Relaxed crystal structures

UPdGa (P-62m), relaxed in PBE:
{"group": "P-62m", "cell": {"a": 6.93, "c": 4.215}, "sites": [["U", "3g", 0.57, 0, 0.5], ["Ga", "3f", 0.2379, 0, 0], ["Pd", "2c", "1/3", "2/3", 0], ["Pd", "1b", 0, 0, 0.5]]}
